Relaxed structures from a DFT study of Hf in place of Zr at the 180° domain wall on (010) in polar orthorhombic (Pca21) ZrO2

They can include metastable forms and reference structures, such as a clean host or a free molecule. Learned potentials proposed many of the starting structures, and made any amorphous part.

The defect with the wall at one place (HfO176Zr87), relaxed in r2SCAN+rVV10:
264
Lattice="5.0826 5.2714 0 -5.0826 5.2714 0 0.0003 -0.0006 55.8337" pbc="T T T"
O -1.291 1.565 0.065
O -3.833 6.345 0.065
O 1.25 6.345 0.064
O -1.291 6.836 0.065
Zr 0.015 2.654 1.257
Zr -2.527 5.255 1.257
Zr 2.555 5.255 1.257
Zr 0.015 7.925 1.257
O 1.272 1.635 2.534
O -1.27 3.67 2.534
O -3.811 4.237 2.535
O 1.272 4.237 2.534
O -1.27 6.272 2.534
O 3.813 6.272 2.534
O 1.272 6.906 2.534
O -1.27 8.941 2.534
Zr -2.554 2.653 3.811
Zr 2.528 2.652 3.811
Zr -0.014 5.253 3.811
Zr -0.014 10.524 3.811
O -1.249 1.562 5.004
O -3.79 6.342 5.003
O 1.293 6.342 5.003
O -1.249 6.833 5.004
O -1.169 4.159 5.15
O 3.913 4.159 5.15
O 1.372 3.745 5.15
O 1.372 9.016 5.15
Zr 0.079 2.524 6.291
Zr -2.463 5.379 6.291
Zr 2.619 5.379 6.291
Zr 0.079 7.796 6.292
O 1.813 1.885 7.325
O -0.728 6.018 7.325
O 4.354 6.018 7.325
O 1.813 7.157 7.325
O -0.778 3.396 7.914
O -3.319 4.506 7.914
O 1.763 4.506 7.914
O -0.778 8.668 7.914
Zr -2.524 2.779 8.974
Zr 2.559 2.779 8.974
Zr 0.018 5.124 8.974
Zr 0.017 10.395 8.974
O -1.235 1.434 9.985
O -3.776 6.468 9.985
O 1.307 6.468 9.985
O -1.234 6.705 9.985
O 1.306 3.84 10.337
O -1.235 4.062 10.337
O 3.847 4.062 10.337
O 1.306 9.111 10.337
Zr 0.03 2.477 11.348
Zr -2.512 5.425 11.348
Zr 2.571 5.425 11.348
Zr 0.03 7.749 11.348
O 1.856 1.929 12.349
O -0.685 5.973 12.349
O 4.397 5.972 12.349
O 1.856 7.201 12.349
O -0.691 3.338 13.044
O -3.233 4.563 13.044
O 1.85 4.563 13.044
O -0.691 8.61 13.044
Zr -2.52 2.793 14.048
Zr 2.563 2.792 14.048
Zr 0.021 5.109 14.048
Zr 0.021 10.38 14.048
O -1.241 1.415 15.04
O -3.782 6.486 15.04
O 1.3 6.486 15.04
O -1.241 6.686 15.04
O 1.3 3.851 15.418
O -1.241 4.051 15.418
O 3.841 4.051 15.418
O 1.3 9.122 15.418
Zr 0.022 2.473 16.41
Zr -2.52 5.428 16.41
Zr 2.563 5.428 16.41
Zr 0.022 7.745 16.41
O 1.85 1.927 17.414
O -0.691 5.974 17.414
O 4.391 5.974 17.414
O 1.85 7.199 17.414
O -0.686 3.336 18.109
O -3.227 4.564 18.109
O 1.856 4.564 18.109
O -0.686 8.608 18.109
Zr -2.512 2.788 19.111
Zr 2.571 2.788 19.11
Zr 0.03 5.112 19.11
Zr 0.03 10.384 19.11
O -1.235 1.426 20.121
O -3.777 6.475 20.12
O 1.306 6.475 20.12
O -1.236 6.697 20.12
O 1.306 3.832 20.473
O -1.235 4.069 20.473
O 3.848 4.069 20.473
O 1.306 9.103 20.473
Zr 0.018 2.487 21.485
Zr -2.524 5.413 21.484
Zr 2.558 5.413 21.485
Zr 0.017 7.758 21.484
O 1.763 1.869 22.545
O -0.778 6.03 22.543
O 4.303 6.031 22.546
O 1.763 7.141 22.543
O -0.728 3.379 23.133
O -3.27 4.519 23.133
O 1.813 4.519 23.133
O -0.729 8.652 23.133
Zr -2.463 2.742 24.166
Zr 2.619 2.743 24.167
Zr 0.078 5.159 24.168
Zr 0.079 10.429 24.166
O -1.172 1.522 25.312
O -3.712 6.379 25.308
O 1.373 6.378 25.306
O -1.17 6.794 25.306
O 1.293 3.705 25.456
O -1.25 4.196 25.453
O 3.834 4.196 25.454
O 1.293 8.976 25.454
Zr -0.015 2.613 26.646
Zr -2.558 5.283 26.648
Zr 2.53 5.289 26.648
Zr -0.015 7.888 26.645
O 1.269 1.597 27.926
O -1.275 3.632 27.918
O -3.821 4.276 27.924
O 1.272 4.268 27.926
O -1.268 6.303 27.921
O 3.821 6.294 27.931
O 1.278 6.872 27.916
O -1.269 8.905 27.924
Hf 0.017 0.016 29.199
Zr 0.014 5.29 29.198
Zr -2.531 7.891 29.197
Zr 2.553 7.888 29.2
O 1.252 3.709 30.394
O -1.293 4.203 30.388
O 3.797 4.21 30.384
O 1.244 8.986 30.383
O -1.37 1.528 30.535
O -3.92 6.377 30.526
O 1.17 6.386 30.533
O -1.375 6.802 30.54
Zr -0.08 2.748 31.677
Zr -2.621 5.169 31.674
Zr 2.465 5.165 31.675
Zr -0.079 8.023 31.675
O -1.815 3.388 32.707
O -4.354 4.528 32.709
O 0.729 4.528 32.71
O -1.812 8.661 32.708
O 0.781 1.876 33.295
O -1.764 6.038 33.298
O 3.321 6.039 33.297
O 0.778 7.15 33.298
Zr -0.016 0.149 34.358
Zr -0.017 5.421 34.357
Zr -2.557 7.766 34.358
Zr 2.524 7.766 34.357
O 1.236 3.839 35.368
O -1.306 4.076 35.367
O 3.777 4.076 35.368
O 1.235 9.111 35.368
O -1.305 1.433 35.721
O -3.846 6.483 35.721
O 1.236 6.483 35.721
O -1.305 6.705 35.722
Zr -0.029 2.796 36.731
Zr -2.57 5.119 36.731
Zr 2.512 5.119 36.731
Zr -0.029 8.067 36.732
O -1.856 3.343 37.731
O -4.397 4.573 37.731
O 0.685 4.573 37.731
O -1.856 8.614 37.731
O 0.692 1.935 38.428
O -1.85 5.98 38.428
O 3.233 5.98 38.428
O 0.692 7.206 38.428
Zr -0.019 0.164 39.432
Zr -0.02 5.435 39.432
Zr -2.561 7.75 39.431
Zr 2.522 7.75 39.431
O 1.243 3.859 40.421
O -1.298 4.055 40.421
O 3.784 4.055 40.421
O 1.243 9.13 40.421
O -1.298 1.419 40.802
O -3.839 6.495 40.802
O 1.243 6.495 40.802
O -1.298 6.69 40.802
Zr -0.021 2.8 41.792
Zr -2.562 5.113 41.792
Zr 2.521 5.113 41.792
Zr -0.021 8.072 41.792
O -1.86 3.338 42.788
O -4.401 4.576 42.788
O 0.682 4.576 42.788
O -1.86 8.609 42.788
O 0.682 1.94 43.497
O -1.859 5.973 43.497
O 3.223 5.973 43.497
O 0.682 7.211 43.497
Zr -0.021 0.164 44.494
Zr -0.021 5.436 44.494
Zr -2.562 7.748 44.494
Zr 2.521 7.748 44.494
O 1.243 3.859 45.483
O -1.298 4.054 45.483
O 3.784 4.054 45.483
O 1.243 9.13 45.483
O -1.298 1.419 45.865
O -3.84 6.494 45.865
O 1.243 6.494 45.865
O -1.298 6.69 45.865
Zr -0.019 2.798 46.854
Zr -2.561 5.114 46.854
Zr 2.522 5.114 46.854
Zr -0.019 8.07 46.854
O -1.85 3.343 47.858
O -4.391 4.569 47.858
O 0.692 4.569 47.858
O -1.85 8.614 47.858
O 0.685 1.935 48.554
O -1.856 5.976 48.554
O 3.227 5.976 48.554
O 0.685 7.206 48.554
Zr -0.029 0.158 49.555
Zr -0.029 5.429 49.555
Zr -2.57 7.753 49.555
Zr 2.513 7.753 49.555
O 1.236 3.844 50.565
O -1.305 4.066 50.565
O 3.778 4.066 50.565
O 1.237 9.116 50.565
O -1.305 1.438 50.918
O -3.847 6.473 50.918
O 1.236 6.473 50.918
O -1.305 6.709 50.918
Zr -0.016 2.783 51.929
Zr -2.558 5.128 51.928
Zr 2.525 5.128 51.928
Zr -0.016 8.054 51.929
O -1.762 3.4 52.988
O -4.303 4.51 52.988
O 0.779 4.51 52.988
O -1.762 8.671 52.989
O 0.729 1.889 53.577
O -1.812 6.021 53.577
O 3.271 6.021 53.577
O 0.729 7.16 53.577
Zr -0.077 0.111 54.611
Zr -0.077 5.382 54.611
Zr -2.618 7.799 54.611
Zr 2.465 7.799 54.611
O 1.17 3.747 55.752
O -1.371 4.161 55.752
O 3.712 4.161 55.752
O 1.17 9.018 55.752

The defect with the wall at one place (HfO176Zr87), relaxed in r2SCAN+rVV10:
264
Lattice="5.0826 5.2714 0 -5.0826 5.2714 0 0.0003 -0.0006 55.8337" pbc="T T T"
O -1.331 1.565 0.073
O -3.872 6.345 0.072
O 1.211 6.345 0.072
O -1.331 6.837 0.073
Zr -0.024 2.655 1.265
Zr -2.567 5.255 1.265
Zr 2.516 5.255 1.266
Zr -0.024 7.926 1.265
O 1.232 1.636 2.543
O -1.31 3.671 2.541
O -3.85 4.238 2.542
O 1.232 4.238 2.542
O -1.309 6.273 2.542
O 3.774 6.273 2.542
O 1.232 6.907 2.543
O -1.31 8.942 2.541
Zr 2.491 2.653 3.819
Zr -0.052 5.255 3.82
Zr 5.03 5.254 3.82
Zr 2.49 7.924 3.819
O -1.286 1.563 5.011
O -3.827 6.343 5.011
O 1.255 6.343 5.011
O -1.286 6.835 5.012
O 1.335 3.746 5.158
O -1.206 4.16 5.158
O 3.876 4.16 5.158
O 1.335 9.018 5.158
Zr 0.042 2.526 6.299
Zr -2.501 5.381 6.3
Zr 2.582 5.381 6.3
Zr 0.042 7.797 6.3
O 1.777 1.887 7.333
O -0.764 6.019 7.333
O 4.318 6.019 7.333
O 1.777 7.159 7.333
O -0.814 3.397 7.922
O -3.356 4.508 7.922
O 1.727 4.508 7.922
O -0.814 8.669 7.922
Zr -2.56 2.78 8.982
Zr 2.522 2.78 8.982
Zr -0.02 5.125 8.982
Zr -0.02 10.397 8.982
O -1.271 1.435 9.992
O -3.813 6.47 9.992
O 1.27 6.47 9.992
O -1.271 6.707 9.992
O 1.269 3.842 10.345
O -1.272 4.064 10.345
O 3.81 4.063 10.345
O 1.269 9.113 10.345
Zr -0.007 2.479 11.356
Zr -2.548 5.427 11.356
Zr 2.534 5.427 11.356
Zr -0.007 7.75 11.356
O 1.821 1.932 12.356
O -0.721 5.973 12.356
O 4.362 5.973 12.355
O 1.821 7.203 12.356
O -0.727 3.339 13.052
O -3.268 4.565 13.052
O 1.815 4.565 13.052
O -0.727 8.611 13.052
Zr -2.557 2.795 14.056
Zr 2.526 2.795 14.056
Zr -0.016 5.11 14.056
Zr -0.015 10.381 14.056
O -1.278 1.415 15.045
O -3.819 6.49 15.045
O 1.264 6.49 15.046
O -1.277 6.687 15.045
O 1.263 3.855 15.427
O -1.278 4.05 15.427
O 3.805 4.05 15.427
O 1.263 9.126 15.427
Zr -0.014 2.473 16.416
Zr -2.555 5.432 16.417
Zr 2.528 5.432 16.416
Zr -0.014 7.745 16.416
O 1.825 1.936 17.413
O -0.717 5.969 17.413
O 4.367 5.969 17.413
O 1.825 7.207 17.413
O -0.716 3.334 18.122
O -3.258 4.572 18.122
O 1.825 4.572 18.122
O -0.716 8.605 18.122
Zr -2.555 2.796 19.119
Zr 2.528 2.796 19.119
Zr -0.014 5.109 19.119
Zr -0.014 10.38 19.119
O -1.277 1.414 20.108
O -3.819 6.491 20.108
O 1.264 6.491 20.108
O -1.277 6.686 20.108
O 1.264 3.855 20.49
O -1.278 4.051 20.49
O 3.805 4.051 20.49
O 1.264 9.126 20.489
Zr -0.015 2.475 21.48
Zr -2.556 5.431 21.479
Zr 2.526 5.431 21.479
Zr -0.015 7.746 21.48
O 1.815 1.931 22.483
O -0.725 5.975 22.483
O 4.356 5.976 22.483
O 1.815 7.202 22.483
O -0.719 3.338 23.18
O -3.261 4.567 23.178
O 1.822 4.568 23.179
O -0.72 8.61 23.179
Zr -2.546 2.791 24.18
Zr 2.534 2.791 24.18
Zr -0.004 5.116 24.181
Zr -0.005 10.385 24.178
O -1.27 1.428 25.193
O -3.812 6.477 25.186
O 1.272 6.478 25.192
O -1.269 6.701 25.189
O 1.271 3.837 25.543
O -1.27 4.073 25.542
O 3.813 4.071 25.544
O 1.271 9.106 25.54
Zr -0.017 2.49 26.554
Zr -2.561 5.416 26.554
Zr 2.53 5.418 26.556
Zr -0.019 7.764 26.552
O 1.743 1.888 27.596
O -0.813 6.039 27.615
O 4.28 6.035 27.623
O 1.732 7.149 27.609
O -0.77 3.392 28.196
O -3.32 4.535 28.2
O 1.777 4.529 28.204
O -0.757 8.662 28.207
Zr -2.501 2.746 29.231
Zr 2.58 2.746 29.23
Zr 0.038 5.162 29.234
Hf 0.037 10.417 29.237
O -1.206 1.518 30.361
O -3.759 6.374 30.355
O 1.33 6.384 30.377
O -1.215 6.795 30.377
O 1.251 3.704 30.521
O -1.292 4.197 30.519
O 3.793 4.202 30.518
O 1.244 8.981 30.51
Zr -0.061 2.614 31.706
Zr -2.6 5.294 31.705
Zr 2.485 5.285 31.711
Zr -0.055 7.889 31.711
O 1.231 1.6 32.977
O -1.312 3.633 32.987
O -3.856 4.27 32.98
O 1.229 4.269 32.989
O -1.315 6.303 32.988
O 3.771 6.304 32.983
O 1.228 6.872 32.989
O -1.313 8.906 32.988
Zr 2.51 2.616 34.263
Zr -0.029 5.289 34.263
Zr 5.054 5.286 34.261
Zr 2.513 7.89 34.263
O 1.207 3.707 35.458
O -1.335 4.2 35.456
O 3.747 4.199 35.455
O 1.206 8.98 35.453
O -1.414 1.525 35.6
O -3.955 6.381 35.596
O 1.126 6.382 35.604
O -1.415 6.798 35.603
Zr -0.122 2.746 36.743
Zr -2.662 5.164 36.743
Zr 2.421 5.162 36.743
Zr -0.121 8.017 36.742
O -1.856 3.385 37.776
O 3.229 3.385 37.778
O 0.686 4.522 37.778
O 0.687 9.795 37.776
O 0.738 1.873 38.363
O -1.805 6.035 38.365
O 3.278 6.036 38.364
O 0.736 7.145 38.365
Zr -0.059 0.146 39.425
Zr -0.059 5.418 39.426
Zr -2.601 7.763 39.425
Zr 2.481 7.763 39.425
O 1.192 3.836 40.437
O -1.349 4.073 40.436
O 3.734 4.074 40.437
O 1.192 9.108 40.436
O -1.348 1.431 40.788
O -3.89 6.479 40.789
O 1.193 6.479 40.789
O -1.348 6.702 40.789
Zr -0.072 2.793 41.8
Zr -2.613 5.117 41.8
Zr 2.47 5.117 41.8
Zr -0.072 8.065 41.8
O -1.898 3.341 42.801
O 3.185 3.341 42.801
O 0.644 4.569 42.801
O 0.644 9.841 42.801
O 0.65 1.932 43.495
O -1.891 5.978 43.496
O 3.191 5.978 43.496
O 0.65 7.203 43.496
Zr -0.062 0.161 44.5
Zr -0.063 5.433 44.5
Zr -2.604 7.749 44.5
Zr 2.479 7.749 44.5
O 1.2 3.855 45.492
O -1.341 4.055 45.492
O 3.741 4.055 45.492
O 1.2 9.127 45.492
O -1.341 1.42 45.87
O -3.883 6.491 45.87
O 1.2 6.491 45.87
O -1.341 6.691 45.87
Zr -0.063 2.797 46.862
Zr -2.604 5.114 46.862
Zr 2.479 5.114 46.862
Zr -0.062 8.068 46.862
O -1.891 3.343 47.865
O 3.192 3.343 47.866
O 0.651 4.568 47.866
O 0.651 9.839 47.866
O 0.645 1.934 48.561
O -1.896 5.977 48.561
O 3.187 5.977 48.561
O 0.645 7.205 48.561
Zr -0.07 0.158 49.562
Zr -0.07 5.429 49.562
Zr -2.611 7.753 49.562
Zr 2.472 7.753 49.562
O 1.195 3.844 50.572
O -1.346 4.067 50.572
O 3.736 4.067 50.573
O 1.195 9.115 50.572
O -1.346 1.438 50.925
O -3.888 6.472 50.925
O 1.195 6.472 50.925
O -1.346 6.71 50.925
Zr -0.057 2.782 51.936
Zr -2.599 5.128 51.936
Zr 2.484 5.128 51.936
Zr -0.057 8.054 51.937
O -1.802 3.401 52.996
O -4.343 4.51 52.997
O 0.74 4.51 52.997
O -1.801 8.672 52.997
O 0.69 1.889 53.585
O -1.851 6.022 53.584
O 3.232 6.021 53.584
O 0.69 7.16 53.585
Zr 2.425 2.527 54.619
Zr -0.117 5.383 54.619
Zr 4.965 5.383 54.619
Zr 2.425 7.799 54.619
O 1.131 3.747 55.76
O -1.411 4.162 55.76
O 3.672 4.162 55.76
O 1.131 9.019 55.76

The defect with the wall at one place (HfO176Zr87), relaxed in r2SCAN+rVV10:
264
Lattice="5.0826 5.2714 0 -5.0826 5.2714 0 0.0003 -0.0006 55.8337" pbc="T T T"
O -1.336 1.561 0.071
O -3.878 6.339 0.072
O 1.205 6.339 0.071
O -1.336 6.832 0.071
Zr -0.031 2.649 1.264
Zr -2.571 5.252 1.264
Zr 2.512 5.252 1.265
Zr -0.031 7.921 1.264
O 1.23 1.633 2.54
O -1.312 3.668 2.542
O -3.854 4.235 2.542
O 1.228 4.235 2.542
O -1.311 6.27 2.54
O 3.771 6.27 2.54
O 1.23 6.905 2.54
O -1.313 8.94 2.542
Zr 2.484 2.653 3.818
Zr -0.056 5.253 3.819
Zr 5.027 5.253 3.818
Zr 2.484 7.924 3.818
O -1.29 1.564 5.01
O -3.832 6.344 5.011
O 1.25 6.344 5.011
O -1.291 6.835 5.01
O 1.331 3.747 5.157
O -1.21 4.161 5.158
O 3.872 4.161 5.158
O 1.331 9.019 5.157
Zr 0.036 2.527 6.298
Zr -2.504 5.383 6.298
Zr 2.579 5.383 6.298
Zr 0.037 7.798 6.298
O 1.773 1.89 7.332
O -0.769 6.021 7.332
O 4.314 6.021 7.332
O 1.773 7.161 7.332
O -0.816 3.4 7.922
O -3.358 4.511 7.922
O 1.725 4.511 7.922
O -0.816 8.671 7.922
Zr -2.562 2.783 8.981
Zr 2.52 2.783 8.981
Zr -0.021 5.129 8.981
Zr -0.021 10.4 8.981
O -1.273 1.439 9.992
O -3.814 6.473 9.992
O 1.268 6.473 9.992
O -1.273 6.71 9.992
O 1.268 3.845 10.345
O -1.274 4.067 10.345
O 3.809 4.067 10.345
O 1.268 9.117 10.345
Zr -0.008 2.482 11.355
Zr -2.549 5.431 11.355
Zr 2.534 5.431 11.355
Zr -0.008 7.754 11.355
O 1.82 1.936 12.355
O -0.721 5.977 12.356
O 4.361 5.977 12.355
O 1.82 7.208 12.355
O -0.727 3.344 13.052
O -3.268 4.57 13.052
O 1.815 4.57 13.052
O -0.727 8.615 13.052
Zr -2.557 2.8 14.056
Zr 2.526 2.8 14.056
Zr -0.015 5.115 14.056
Zr -0.015 10.386 14.056
O -1.277 1.42 15.045
O -3.818 6.495 15.045
O 1.264 6.495 15.045
O -1.277 6.691 15.045
O 1.264 3.86 15.427
O -1.277 4.055 15.427
O 3.805 4.055 15.427
O 1.264 9.132 15.427
Zr -0.013 2.478 16.416
Zr -2.554 5.437 16.417
Zr 2.529 5.437 16.416
Zr -0.013 7.75 16.416
O 1.828 1.942 17.412
O -0.714 5.974 17.413
O 4.369 5.974 17.413
O 1.828 7.214 17.413
O -0.714 3.338 18.123
O -3.255 4.577 18.123
O 1.828 4.578 18.123
O -0.714 8.61 18.123
Zr -2.554 2.802 19.119
Zr 2.529 2.802 19.119
Zr -0.012 5.114 19.119
Zr -0.012 10.385 19.119
O -1.276 1.418 20.106
O -3.817 6.498 20.106
O 1.266 6.498 20.106
O -1.276 6.69 20.106
O 1.266 3.862 20.491
O -1.276 4.054 20.491
O 3.807 4.054 20.491
O 1.266 9.134 20.491
Zr -0.012 2.478 21.478
Zr -2.553 5.438 21.478
Zr 2.529 5.438 21.478
Zr -0.012 7.75 21.478
O 1.829 1.942 22.475
O -0.712 5.974 22.474
O 4.37 5.975 22.475
O 1.829 7.214 22.475
O -0.711 3.338 23.185
O -3.253 4.577 23.184
O 1.83 4.578 23.185
O -0.712 8.61 23.185
Zr -2.551 2.802 24.181
Zr 2.53 2.802 24.182
Zr -0.01 5.115 24.182
Zr -0.01 10.385 24.179
O -1.273 1.42 25.173
O -3.815 6.495 25.169
O 1.268 6.497 25.171
O -1.274 6.692 25.17
O 1.267 3.861 25.552
O -1.275 4.058 25.552
O 3.809 4.057 25.553
O 1.267 9.13 25.55
Zr -0.012 2.478 26.543
Zr -2.555 5.435 26.542
Zr 2.534 5.437 26.544
Zr -0.013 7.753 26.54
O 1.826 1.944 27.536
O -0.726 5.987 27.547
O 1.82 7.21 27.541
O 4.366 5.984 27.554
O -0.727 3.35 28.235
O -3.276 4.58 28.24
O 1.819 4.575 28.239
O -0.714 8.623 28.243
Zr -2.549 2.796 29.237
Zr 2.536 2.798 29.235
Zr -0.009 5.119 29.239
Hf -0.004 10.382 29.242
O -1.269 1.424 30.235
O -3.821 6.477 30.235
O 1.268 6.484 30.246
O -1.275 6.704 30.249
O 1.269 3.838 30.601
O -1.275 4.072 30.601
O 3.814 4.08 30.595
O 1.263 9.116 30.593
Zr -0.022 2.49 31.605
Zr -2.565 5.422 31.606
Zr 2.521 5.418 31.607
Zr -0.021 7.766 31.61
O 1.728 1.879 32.661
O -0.814 6.035 32.668
O 4.27 6.034 32.665
O 1.731 7.152 32.663
O -0.764 3.383 33.258
O -3.308 4.528 33.257
O 1.778 4.529 33.26
O -0.767 8.657 33.258
Zr -2.502 2.749 34.29
Zr 2.579 2.748 34.291
Zr 0.037 5.162 34.29
Zr 0.037 10.434 34.291
O -1.21 1.525 35.43
O -3.751 6.384 35.429
O 1.331 6.385 35.431
O -1.21 6.797 35.431
O 1.251 3.709 35.579
O -1.29 4.199 35.579
O 3.792 4.199 35.579
O 1.251 8.982 35.578
Zr -0.054 2.618 36.77
Zr -2.597 5.29 36.77
Zr 2.485 5.29 36.77
Zr -0.054 7.889 36.769
O 1.23 1.6 38.046
O -1.311 3.635 38.048
O -3.851 4.27 38.048
O 1.231 4.27 38.048
O -1.312 6.304 38.047
O 3.771 6.304 38.046
O 1.229 6.872 38.047
O -1.31 8.906 38.049
Zr 2.515 2.616 39.324
Zr -0.028 5.286 39.325
Zr 5.054 5.285 39.324
Zr 2.514 7.888 39.324
O 1.207 3.704 40.517
O -1.334 4.196 40.517
O 3.749 4.196 40.518
O 1.207 8.975 40.517
O -1.414 1.522 40.662
O -3.956 6.378 40.663
O 1.127 6.378 40.663
O -1.415 6.793 40.663
Zr -0.119 2.74 41.804
Zr -2.662 5.158 41.804
Zr 2.421 5.158 41.805
Zr -0.12 8.012 41.805
O -1.853 3.381 42.84
O 3.23 3.381 42.84
O 0.689 4.516 42.84
O 0.689 9.788 42.84
O 0.737 1.867 43.425
O -1.803 6.031 43.425
O 3.279 6.031 43.425
O 0.738 7.138 43.425
Zr -0.061 0.139 44.487
Zr -0.061 5.41 44.486
Zr -2.602 7.758 44.487
Zr 2.481 7.758 44.486
O 1.191 3.828 45.501
O -1.35 4.069 45.501
O 3.732 4.069 45.501
O 1.191 9.099 45.5
O -1.35 1.427 45.849
O -3.891 6.47 45.849
O 1.191 6.47 45.849
O -1.35 6.698 45.849
Zr -0.072 2.784 46.862
Zr -2.613 5.112 46.863
Zr 2.469 5.112 46.862
Zr -0.072 8.055 46.863
O -1.887 3.341 47.871
O 3.196 3.341 47.871
O 0.655 4.555 47.871
O 0.654 9.826 47.871
O 0.654 1.919 48.551
O -1.887 5.977 48.551
O 3.195 5.976 48.551
O 0.654 7.191 48.551
Zr -0.073 0.148 49.56
Zr -0.073 5.419 49.56
Zr -2.614 7.748 49.56
Zr 2.468 7.748 49.56
O 1.191 3.834 50.573
O -1.351 4.062 50.573
O 3.732 4.062 50.573
O 1.191 9.105 50.573
O -1.351 1.433 50.922
O -3.893 6.463 50.922
O 1.19 6.463 50.922
O -1.351 6.704 50.922
Zr -0.062 2.774 51.936
Zr -2.603 5.122 51.936
Zr 2.48 5.122 51.936
Zr -0.062 8.046 51.936
O -1.804 3.395 52.998
O 0.737 4.501 52.998
O -1.804 8.667 52.998
O 0.737 9.773 52.998
O 0.686 1.88 53.583
O -1.855 6.016 53.583
O 3.228 6.016 53.583
O 0.686 7.151 53.582
Zr 2.418 2.522 54.617
Zr -0.122 5.375 54.617
Zr 4.96 5.375 54.618
Zr 2.419 7.794 54.618
O 1.125 3.741 55.759
O -1.417 4.157 55.76
O 3.666 4.157 55.76
O 1.125 9.012 55.759
